Relaxed structures: Pnma CaSnO3(010) on P42/nmc ZrO2(001)

2 cells of CaSnO3(010) on 5 of ZrO2(001), with [10-1] along [120]; the film is strained by +3.2% and +0.1% in the plane and −0.9% along its normal. The learned potential PET-MAD placed the film on the substrate, for up to three pairs of terminations. DFT then relaxed up to 6 Å on each side of the interface, with the rest of the substrate held and the rest of the film rigid, and the same atoms of each slab alone.

The interface (20 Ca, 130 O, 20 Sn and 35 Zr atoms), relaxed in r2SCAN+rVV10:
205
Lattice="3.5958 7.1917 0 -7.1917 3.5958 0 0 0 50.4" pbc="T T F"
O -5.412 3.603 6.685
O -1.817 3.603 6.685
O 1.779 3.603 6.685
O -1.817 7.199 6.685
O 1.779 7.199 6.685
Zr -1.815 1.804 7.632
Zr -5.41 5.4 7.632
Zr -1.815 5.4 7.632
Zr 1.781 5.4 7.632
Zr -1.815 8.995 7.632
O -3.612 1.808 8.57
O -0.016 1.808 8.57
O -3.612 5.404 8.57
O -0.016 5.404 8.57
O -3.612 9 8.57
O -5.41 3.605 9.302
O -1.815 3.605 9.302
O 1.781 3.605 9.302
O -1.815 7.201 9.302
O 1.781 7.201 9.302
Zr -3.615 3.597 10.272
Zr -0.019 3.597 10.272
Zr -3.615 7.193 10.272
Zr -0.019 7.193 10.272
Zr 3.577 7.193 10.272
O -0.006 1.799 11.277
O -3.602 5.395 11.277
O -0.006 5.395 11.277
O -3.602 8.991 11.277
O -0.006 8.991 11.277
O -5.395 3.596 11.882
O -1.799 3.596 11.882
O 1.796 3.596 11.882
O -1.8 7.192 11.882
O 1.796 7.192 11.882
Zr -1.798 1.798 12.892
Zr -5.394 5.394 12.892
Zr -1.798 5.394 12.892
Zr 1.798 5.394 12.892
Zr -1.798 8.99 12.892
O -3.596 1.798 13.933
O 0 1.798 13.933
O -3.596 5.394 13.933
O 0 5.394 13.933
O -3.596 8.99 13.933
O -5.394 3.596 14.451
O -1.798 3.596 14.451
O 1.798 3.596 14.451
O -1.798 7.192 14.451
O 1.798 7.192 14.451
Zr 0 0 15.492
Zr -3.596 3.596 15.492
Zr 0 3.596 15.492
Zr -3.596 7.192 15.492
Zr 0 7.192 15.492
O -3.596 1.798 16.533
O 0 1.798 16.533
O -3.596 5.394 16.533
O 0 5.394 16.533
O -3.596 8.99 16.533
O -5.394 3.596 17.052
O -1.798 3.596 17.052
O 1.798 3.596 17.052
O -1.798 7.192 17.052
O 1.798 7.192 17.052
Zr -1.798 1.798 18.093
Zr -5.394 5.394 18.093
Zr -1.798 5.394 18.093
Zr 1.798 5.394 18.093
Zr -1.798 8.99 18.093
O -0.006 1.662 19.056
O -3.575 5.367 19.121
O -3.594 8.999 19.093
O -3.607 1.822 19.172
O -0.012 5.384 19.186
O -5.374 3.582 19.639
O -1.793 7.201 19.591
O -1.76 3.553 19.709
O 1.772 3.573 19.667
O 1.737 7.199 19.726
Zr -3.596 3.582 20.654
Zr -3.566 7.232 20.665
Zr 3.586 7.19 20.653
Zr -0.082 7.29 20.737
Zr 0.046 3.804 20.782
O 0.055 1.847 21.62
O -3.943 8.987 21.558
O -3.676 5.379 21.684
O -3.427 1.841 21.846
O 0.102 5.596 21.869
O -1.946 7.391 22.11
O -5.433 3.418 22.2
O -1.657 3.839 22.337
O 1.616 3.609 22.392
O 1.992 7.284 22.495
Zr -1.534 1.972 23.113
Zr -5.368 5.26 23.174
Zr 1.905 5.42 23.237
Zr -2.067 5.672 23.354
Zr -1.485 9.111 23.64
O -3.796 5.952 24.15
O -3.445 8.711 24.186
O 0.096 1.97 24.327
O -0.886 7.147 24.285
O -3.012 2.339 24.439
O -5.198 3.703 24.798
O 1.155 5.385 25.219
O -1.687 4.779 25.45
Sn -2.35 2.925 26.238
Sn -6.312 4.79 26.168
Sn -0.563 6.529 26.161
O 3.231 6.808 26.245
Sn -4.188 8.378 26.154
O -5.086 6.45 26.6
O -2.374 7.601 26.704
O 0.382 8.234 26.809
O -0.647 2.296 26.96
O -3.028 3.523 28.032
O -5.93 4.153 28.117
O 2.466 5.121 28.14
Ca -3.28 5.846 28.051
O -0.659 5.787 28.053
Ca 0.544 3.779 28.233
Ca 2.229 7.489 28.188
Ca -1.362 9.187 28.168
O -0.537 2.358 29.743
O -4.851 6.33 29.709
O -2.332 7.714 29.672
O 0.51 8.14 29.677
Sn -0.704 6.484 30.047
Sn -2.509 2.913 30.05
Sn -6.073 4.696 30.069
Sn -4.296 8.292 30.082
O -3.725 10.265 30.447
O -4.448 3.449 30.504
O -1.933 4.868 30.457
O 0.932 5.274 30.49
O -2.107 2.401 32.012
Ca -0.085 3.762 32.012
O -6.067 5.329 32.013
Ca -3.637 5.444 32.012
O -0.673 7.127 32.013
Ca 1.757 7.241 32.012
O -3.905 7.795 32.012
Ca -1.883 9.156 32.012
O -1.941 4.871 33.548
O -3.739 10.265 33.548
O -4.465 3.446 33.552
O 0.929 5.243 33.552
Sn -2.498 2.897 33.966
Sn -6.094 4.694 33.965
Sn -0.701 6.492 33.965
Sn -4.296 8.29 33.966
O -0.534 2.345 34.38
O -4.853 6.315 34.385
O -2.332 7.739 34.38
O 0.54 8.113 34.385
O -2.892 3.392 35.919
Ca 0.479 3.828 35.919
O -6.122 4.059 35.918
O 2.501 5.19 35.919
Ca -3.156 5.745 35.919
O -0.729 5.856 35.918
Ca 2.238 7.543 35.919
Ca -1.319 9.222 35.919
O -0.534 2.344 37.456
O -4.851 6.312 37.456
O -2.332 7.738 37.456
O 0.543 8.11 37.456
Sn -2.498 2.896 37.872
Sn -6.093 4.694 37.873
Sn -0.699 6.492 37.873
Sn -4.296 8.289 37.872
O -4.463 3.446 38.286
O -1.942 4.872 38.291
O 0.93 5.244 38.286
O -3.74 10.266 38.291
O -2.098 2.402 39.822
Ca -0.089 3.759 39.802
O -6.069 5.332 39.822
Ca -3.647 5.454 39.801
O -0.675 7.129 39.822
Ca 1.747 7.252 39.801
O -3.896 7.796 39.822
Ca -1.887 9.152 39.802
O -4.493 3.397 41.361
O -1.996 4.894 41.36
O 0.901 5.195 41.361
O -3.794 10.288 41.36
Sn -2.481 2.876 41.78
Sn -6.091 4.721 41.779
Sn -0.697 6.519 41.779
Sn -4.279 8.27 41.78
O -0.496 2.417 42.162
O -4.781 6.278 42.162
O -2.294 7.811 42.162
O 0.613 8.076 42.162
Ca 0.45 4.069 43.497
Ca -3.031 5.526 43.492
Ca 2.363 7.324 43.492
Ca -1.347 9.463 43.497
O -2.894 3.296 43.71
O -6.17 4.14 43.712
O 2.5 5.094 43.71
O -0.776 5.938 43.712

The strained slab of Pnma CaSnO3(010) alone (20 Ca, 60 O and 20 Sn atoms), relaxed in r2SCAN+rVV10:
100
Lattice="3.5958 7.1917 0 -7.1917 3.5958 0 0 0 32" pbc="T T F"
O -4.477 3.377 7.062
O -1.992 4.917 7.062
O 0.917 5.175 7.062
O -3.79 10.311 7.062
Sn -2.51 2.992 7.441
Sn -6.044 4.609 7.441
Sn -0.651 6.406 7.441
Sn -4.308 8.386 7.441
O -0.625 2.213 7.749
O -5.004 6.363 7.748
O -2.422 7.607 7.749
O 0.389 8.161 7.748
Ca 0.464 3.782 9.273
Ca -3.192 5.76 9.271
Ca 2.202 7.558 9.271
Ca -1.334 9.176 9.273
O -2.902 3.394 9.373
O -6.118 4.051 9.373
O 2.492 5.192 9.373
O -0.724 5.849 9.373
O -4.882 6.318 10.846
O 0.512 8.116 10.846
O -0.553 2.322 10.851
O -2.351 7.716 10.851
Sn -2.511 2.891 11.309
Sn -6.104 4.689 11.31
Sn -0.711 6.487 11.31
Sn -4.309 8.285 11.309
O -4.459 3.466 11.74
O -1.925 4.858 11.74
O 0.935 5.264 11.74
O -3.723 10.251 11.74
O -2.107 2.401 13.249
Ca -0.086 3.762 13.249
O -6.068 5.329 13.249
Ca -3.637 5.444 13.248
O -0.674 7.127 13.249
Ca 1.757 7.242 13.248
O -3.905 7.795 13.249
Ca -1.884 9.156 13.249
O -4.465 3.445 14.788
O -1.942 4.871 14.784
O 0.929 5.243 14.788
O -3.74 10.265 14.784
Sn -2.499 2.897 15.203
Sn -6.095 4.694 15.201
Sn -0.701 6.492 15.201
Sn -4.297 8.29 15.203
O -0.534 2.345 15.617
O -4.854 6.315 15.621
O -2.332 7.739 15.617
O 0.54 8.113 15.621
O -2.893 3.392 17.156
Ca 0.479 3.828 17.156
O -6.123 4.058 17.155
O 2.501 5.19 17.156
Ca -3.156 5.745 17.156
O -0.729 5.856 17.155
Ca 2.237 7.543 17.156
Ca -1.319 9.222 17.156
O -0.534 2.344 18.692
O -4.851 6.312 18.692
O -2.332 7.738 18.692
O 0.543 8.11 18.692
Sn -2.499 2.896 19.109
Sn -6.094 4.694 19.11
Sn -0.7 6.492 19.11
Sn -4.297 8.289 19.109
O -4.464 3.446 19.523
O -1.942 4.872 19.528
O 0.93 5.244 19.523
O -3.74 10.266 19.528
Ca -0.09 3.759 21.039
Ca -3.648 5.454 21.037
Ca 1.746 7.252 21.037
Ca -1.887 9.152 21.039
O -2.098 2.402 21.058
O -6.069 5.332 21.059
O -0.676 7.13 21.059
O -3.896 7.796 21.058
O -4.493 3.397 22.598
O -1.996 4.894 22.597
O 0.901 5.195 22.598
O -3.794 10.288 22.597
Sn -2.481 2.876 23.017
Sn -6.091 4.721 23.015
Sn -0.698 6.519 23.015
Sn -4.279 8.27 23.017
O -0.496 2.417 23.398
O -4.781 6.278 23.399
O -2.294 7.811 23.398
O 0.612 8.076 23.399
Ca 0.45 4.069 24.734
Ca -3.031 5.526 24.729
Ca 2.363 7.324 24.729
Ca -1.348 9.463 24.734
O -2.894 3.296 24.947
O -6.17 4.14 24.948
O 2.5 5.094 24.947
O -0.776 5.938 24.948

The interface (20 Ca, 130 O, 20 Sn and 35 Zr atoms), relaxed in r2SCAN+rVV10:
205
Lattice="3.5958 7.1917 0 -7.1917 3.5958 0 0 0 51.2" pbc="T T F"
O -5.412 3.603 6.855
O -1.817 3.603 6.855
O 1.779 3.603 6.855
O -1.817 7.199 6.855
O 1.779 7.199 6.855
Zr -1.815 1.804 7.802
Zr -5.41 5.4 7.802
Zr -1.815 5.4 7.802
Zr 1.781 5.4 7.802
Zr -1.815 8.995 7.802
O -3.612 1.808 8.74
O -0.016 1.808 8.74
O -3.612 5.404 8.74
O -0.016 5.404 8.74
O -3.612 9 8.74
O -5.41 3.605 9.472
O -1.815 3.605 9.472
O 1.781 3.605 9.472
O -1.815 7.201 9.472
O 1.781 7.201 9.472
Zr -3.615 3.597 10.442
Zr -0.019 3.597 10.442
Zr -3.615 7.193 10.442
Zr -0.019 7.193 10.442
Zr 3.577 7.193 10.442
O -0.006 1.799 11.447
O -3.602 5.395 11.447
O -0.006 5.395 11.447
O -3.602 8.991 11.447
O -0.006 8.991 11.447
O -5.395 3.596 12.052
O -1.799 3.596 12.052
O 1.796 3.596 12.052
O -1.8 7.192 12.052
O 1.796 7.192 12.052
Zr -1.798 1.798 13.062
Zr -5.394 5.394 13.062
Zr -1.798 5.394 13.062
Zr 1.798 5.394 13.062
Zr -1.798 8.99 13.062
O -3.596 1.798 14.103
O 0 1.798 14.103
O -3.596 5.394 14.103
O 0 5.394 14.103
O -3.596 8.99 14.103
O -5.394 3.596 14.621
O -1.798 3.596 14.621
O 1.798 3.596 14.621
O -1.798 7.192 14.621
O 1.798 7.192 14.621
Zr 0 0 15.662
Zr -3.596 3.596 15.662
Zr 0 3.596 15.662
Zr -3.596 7.192 15.662
Zr 0 7.192 15.662
O -3.596 1.798 16.703
O 0 1.798 16.703
O -3.596 5.394 16.703
O 0 5.394 16.703
O -3.596 8.99 16.703
O -5.394 3.596 17.222
O -1.798 3.596 17.222
O 1.798 3.596 17.222
O -1.798 7.192 17.222
O 1.798 7.192 17.222
Zr -1.798 1.798 18.263
Zr -5.394 5.394 18.263
Zr -1.798 5.394 18.263
Zr 1.798 5.394 18.263
Zr -1.798 8.99 18.263
O -3.599 5.459 19.235
O -3.576 1.819 19.266
O -0.005 1.785 19.301
O 0 5.431 19.294
O -3.609 8.989 19.263
O -5.362 3.589 19.798
O -1.812 7.227 19.806
O -1.784 3.611 19.926
O 1.755 3.621 19.953
O 1.798 7.199 20.031
Zr -3.606 3.46 20.901
Zr -7.098 3.635 20.855
Zr -0.08 7.128 20.865
Zr -3.583 7.273 20.866
Zr -0.021 3.583 20.963
O -3.634 5.381 21.767
O -0.138 8.876 21.807
O -3.529 9.071 21.803
O 0.104 1.793 21.936
O -0.147 5.379 21.934
O -5.322 3.588 22.438
O -1.947 7.175 22.457
O -1.897 3.378 22.735
O 1.825 3.789 22.828
Zr -1.952 5.323 23.309
Zr -5.317 5.425 23.343
O 1.727 7.183 23.404
Zr -1.874 8.987 23.379
Zr -1.687 1.786 24.185
Zr 1.558 5.358 24.193
O -3.621 5.393 24.442
O -0.185 8.952 24.476
O -3.472 9.203 24.533
O 0.461 1.926 24.711
O -0.535 5.228 24.678
O -1.664 1.546 26.241
O 1.642 5.241 26.241
Ca -2.106 4.887 26.549
Ca -5.142 6.278 26.528
O -2.984 6.954 26.543
O -4.181 3.795 26.576
Ca -3.612 10.238 26.578
Ca -0.358 8.569 26.67
O -0.511 3.857 27.918
O -6.278 4.916 27.974
O -0.678 6.699 28.026
O -2.227 9.244 28.109
Sn -1.015 1.891 28.294
Sn 0.866 5.386 28.254
Sn -4.583 3.691 28.492
Sn -2.722 7.252 28.453
O 2.137 7.045 28.607
O -2.96 2.374 28.788
O -4.763 7.76 28.782
O -3.332 5.306 28.906
O -0.527 2.235 30.302
O 0.286 5.439 30.3
Ca 0.132 7.85 30.316
Ca -3.669 9.67 30.302
O -5.263 3.721 30.374
Ca -1.779 4.292 30.353
Ca -5.385 6.146 30.37
O -2.229 7.671 30.362
O -2.938 2.411 31.864
O -3.312 5.285 31.86
O 2.082 7.083 31.86
O -4.736 7.805 31.864
Sn -0.962 1.856 32.278
Sn -4.557 3.655 32.279
Sn 0.837 5.453 32.279
Sn -2.76 7.25 32.278
O -0.41 3.821 32.697
O -6.177 4.896 32.693
O -0.783 6.694 32.693
O -2.208 9.215 32.697
O -1.453 1.453 34.231
O -3.925 3.637 34.232
Ca -1.884 4.838 34.232
O 1.469 5.435 34.232
Ca -5.598 6.595 34.232
O -3.251 6.846 34.231
Ca -0.205 8.393 34.232
Ca -3.682 10.231 34.232
O -0.414 3.822 35.768
O -6.178 4.895 35.768
O -0.784 6.693 35.768
O -2.211 9.216 35.768
Sn -0.962 1.857 36.186
Sn -4.558 3.654 36.185
Sn 0.836 5.452 36.185
Sn -2.76 7.251 36.186
O -2.939 2.412 36.599
O -3.31 5.285 36.604
O 2.083 7.083 36.604
O -4.737 7.806 36.599
O -0.47 2.259 38.139
O -5.189 3.671 38.139
Ca -1.837 4.272 38.138
O 0.205 5.469 38.139
Ca -5.312 6.104 38.139
O -2.268 7.653 38.139
Ca 0.081 7.902 38.139
Ca -3.635 9.666 38.138
O -2.938 2.411 39.678
O -3.312 5.285 39.674
O 2.082 7.083 39.674
O -4.736 7.805 39.678
Sn -0.959 1.85 40.087
Sn -4.557 3.646 40.088
Sn 0.837 5.444 40.088
Sn -2.757 7.244 40.087
O -0.406 3.813 40.537
O -6.176 4.887 40.531
O -0.782 6.685 40.531
O -2.204 9.206 40.537
O -1.454 1.454 42.025
O -3.925 3.631 42.025
O 1.468 5.429 42.025
O -3.252 6.848 42.025
Ca -1.865 4.818 42.121
Ca -5.61 6.566 42.119
Ca -0.217 8.364 42.119
Ca -3.663 10.212 42.121
O -0.289 3.741 43.642
O -6.228 4.753 43.637
O -0.834 6.551 43.637
O -2.087 9.135 43.642
Sn -1.056 1.856 43.962
Sn -4.481 3.711 43.963
Sn 0.913 5.509 43.963
Sn -2.854 7.25 43.962
O -2.99 2.362 44.334
O -3.238 5.278 44.341
O 2.155 7.076 44.341
O -4.787 7.756 44.334

The strained slab of Pnma CaSnO3(010) alone (20 Ca, 60 O and 20 Sn atoms), relaxed in r2SCAN+rVV10:
100
Lattice="3.5958 7.1917 0 -7.1917 3.5958 0 0 0 32" pbc="T T F"
O -1.366 1.457 7.055
O -3.993 3.578 7.055
O 1.4 5.375 7.055
O -3.163 6.851 7.055
Ca -2.134 4.812 7.277
Ca 3.259 6.609 7.278
Ca -5.391 6.723 7.278
Ca 0.002 8.521 7.278
O -0.48 3.857 8.601
O -6.143 4.967 8.602
O -0.749 6.764 8.602
O -2.277 9.251 8.6
Sn -0.943 1.877 8.98
Sn -4.583 3.661 8.98
Sn 0.81 5.458 8.981
Sn -2.741 7.271 8.98
O -2.958 2.368 9.406
O -3.266 5.262 9.405
O 2.128 7.06 9.405
O -4.756 7.762 9.406
O -0.469 2.259 10.942
O -5.191 3.68 10.942
O 0.203 5.478 10.942
O -2.267 7.653 10.942
Ca -1.825 4.266 10.958
Ca -5.311 6.099 10.959
Ca 0.083 7.897 10.959
Ca -3.623 9.66 10.958
O -2.937 2.41 12.475
O -3.311 5.284 12.471
O 2.083 7.082 12.471
O -4.735 7.804 12.475
Sn -0.961 1.856 12.888
Sn -4.556 3.654 12.889
Sn 0.838 5.452 12.889
Sn -2.758 7.249 12.888
O -0.409 3.821 13.307
O -6.176 4.895 13.303
O -0.782 6.693 13.303
O -2.207 9.214 13.307
O -1.452 1.452 14.841
O -3.923 3.636 14.842
Ca -1.882 4.837 14.842
O 1.47 5.434 14.842
Ca -5.597 6.595 14.842
O -3.25 6.846 14.841
Ca -0.203 8.392 14.842
Ca -3.68 10.231 14.842
O -0.412 3.821 16.379
O -6.177 4.894 16.379
O -0.783 6.692 16.379
O -2.21 9.215 16.379
Sn -0.961 1.857 16.796
Sn -4.557 3.653 16.795
Sn 0.837 5.451 16.795
Sn -2.759 7.25 16.796
O -2.938 2.411 17.209
O -3.309 5.284 17.214
O 2.085 7.082 17.214
O -4.736 7.805 17.209
O -0.468 2.258 18.749
O -5.188 3.67 18.749
Ca -1.835 4.271 18.748
O 0.206 5.468 18.749
Ca -5.311 6.104 18.749
O -2.267 7.652 18.749
Ca 0.083 7.902 18.749
Ca -3.633 9.665 18.748
O -2.937 2.41 20.288
O -3.311 5.284 20.285
O 2.083 7.082 20.285
O -4.735 7.804 20.288
Sn -0.958 1.849 20.698
Sn -4.556 3.645 20.698
Sn 0.838 5.443 20.698
Sn -2.756 7.243 20.698
O -0.405 3.812 21.148
O -6.174 4.886 21.141
O -0.781 6.684 21.141
O -2.203 9.206 21.148
O -1.452 1.453 22.635
O -3.924 3.63 22.635
O 1.47 5.428 22.635
O -3.25 6.847 22.635
Ca -1.864 4.817 22.731
Ca -5.609 6.565 22.729
Ca -0.215 8.363 22.729
Ca -3.662 10.211 22.731
O -6.227 4.752 24.247
O -0.833 6.55 24.247
O -0.288 3.741 24.253
O -2.086 9.134 24.253
Sn -1.055 1.855 24.573
Sn -4.479 3.71 24.573
Sn 0.914 5.508 24.573
Sn -2.853 7.249 24.573
O -2.988 2.361 24.944
O -4.786 7.755 24.944
O -3.237 5.277 24.951
O 2.156 7.075 24.951
